Relaxed structures: GaAs0.625P0.375/GaAs on GaAs(110)

Each layer is strained to the substrate's lattice, and an alloy is one quasirandom cell.

A superlattice of the two layers (As52Ga64P12), relaxed in r2SCAN:
128
Lattice="7.9917 0 0 0 11.302 0 0 0 31.6179" pbc="T T T"
As 2.007 4.255 0.977
As 5.986 4.255 0.994
Ga -0.001 5.659 0.967
Ga 3.997 5.698 1.036
As 2.005 9.885 0.994
P 5.984 9.879 0.986
Ga 4.047 11.265 0.952
Ga 7.938 11.251 0.976
As 4.012 1.389 2.935
Ga 2 2.792 2.932
As 7.977 7.093 2.937
Ga 5.947 8.502 2.937
As 7.974 1.388 2.953
Ga 5.99 2.845 2.995
P 4.013 7.089 2.969
Ga 2.047 8.45 2.987
As 2.012 4.264 4.882
P 5.978 4.265 4.894
Ga 7.939 5.615 4.882
Ga 4.047 5.688 4.902
P 2.015 9.861 4.892
P 5.978 9.865 4.889
Ga 3.997 11.212 4.881
Ga 7.99 11.189 4.888
As 4.011 1.392 6.824
As 7.976 1.387 6.827
Ga 2.003 2.799 6.837
Ga 5.988 2.847 6.795
P 4.011 7.087 6.837
As 7.979 7.09 6.826
Ga 2.048 8.45 6.797
Ga 5.947 8.495 6.837
As 2.013 4.26 8.798
As 5.98 4.262 8.801
Ga 0 5.661 8.799
Ga 3.999 5.73 8.8
As 2.012 9.868 8.799
P 5.977 9.865 8.79
Ga 7.937 11.237 8.797
Ga 4.048 11.261 8.798
Ga 5.946 8.498 10.744
As 4.012 1.388 10.775
As 7.975 1.382 10.772
Ga 2.003 2.793 10.756
Ga 5.988 2.845 10.806
P 4.013 7.088 10.761
As 7.978 7.092 10.772
Ga 2.048 8.45 10.802
As 2.012 4.265 12.703
P 5.978 4.263 12.707
Ga 7.941 5.611 12.711
Ga 4.044 5.684 12.694
P 2.015 9.86 12.71
P 5.977 9.861 12.694
Ga 3.997 11.211 12.721
Ga 7.991 11.186 12.714
As 7.983 1.4 14.643
Ga 5.99 2.847 14.611
P 4.005 7.074 14.629
Ga 2.049 8.449 14.615
Ga 5.946 8.463 14.617
As 4.005 1.401 14.663
Ga 2.001 2.807 14.658
As 7.986 7.08 14.66
As 2.005 4.255 16.632
As 5.987 4.256 16.615
Ga 0 5.663 16.644
Ga 3.997 5.694 16.576
As 2.006 9.879 16.617
As 5.986 9.879 16.626
Ga 7.989 11.293 16.637
Ga 3.998 0.002 16.66
As 0.001 1.421 18.624
As 3.995 1.424 18.643
Ga 2.001 2.842 18.632
Ga 5.991 2.838 18.618
As 0.002 7.069 18.641
As 3.994 7.068 18.61
Ga 1.999 8.485 18.626
Ga 5.993 8.477 18.629
Ga 0 0.011 20.625
Ga 3.996 0.008 20.634
As 1.997 4.246 20.633
As 5.995 4.245 20.621
Ga 0 5.658 20.634
Ga 3.996 5.657 20.615
As 1.998 9.899 20.623
As 5.994 9.897 20.625
As -0.001 1.42 22.625
As 3.996 1.42 22.628
Ga 1.999 2.832 22.627
Ga 5.993 2.833 22.621
As -0.001 7.073 22.626
As 3.996 7.071 22.617
Ga 1.998 8.485 22.62
Ga 5.994 8.485 22.625
Ga 0 0.006 24.621
Ga 3.996 0.006 24.621
As 1.998 4.249 24.621
As 5.993 4.248 24.618
Ga 0 5.66 24.62
Ga 3.996 5.662 24.621
As 1.999 9.895 24.62
As 5.993 9.894 24.629
As 0 1.424 26.614
As 3.995 1.423 26.611
Ga 1.998 2.837 26.618
Ga 5.993 2.835 26.616
As 0.001 7.071 26.615
As 3.995 7.068 26.627
Ga 1.998 8.484 26.618
Ga 5.994 8.481 26.631
Ga 3.997 0.007 28.601
Ga 7.99 0.012 28.61
As 1.996 4.243 28.622
As 5.995 4.244 28.616
Ga 3.998 5.657 28.631
Ga 7.989 5.662 28.612
As 1.997 9.899 28.613
As 5.994 9.898 28.631
As 4.003 1.408 30.598
As 7.983 1.405 30.619
Ga 2 2.82 30.616
Ga 5.991 2.833 30.615
As 4.002 7.083 30.631
As 7.984 7.084 30.601
Ga 1.997 8.486 30.612
Ga 5.993 8.514 30.658
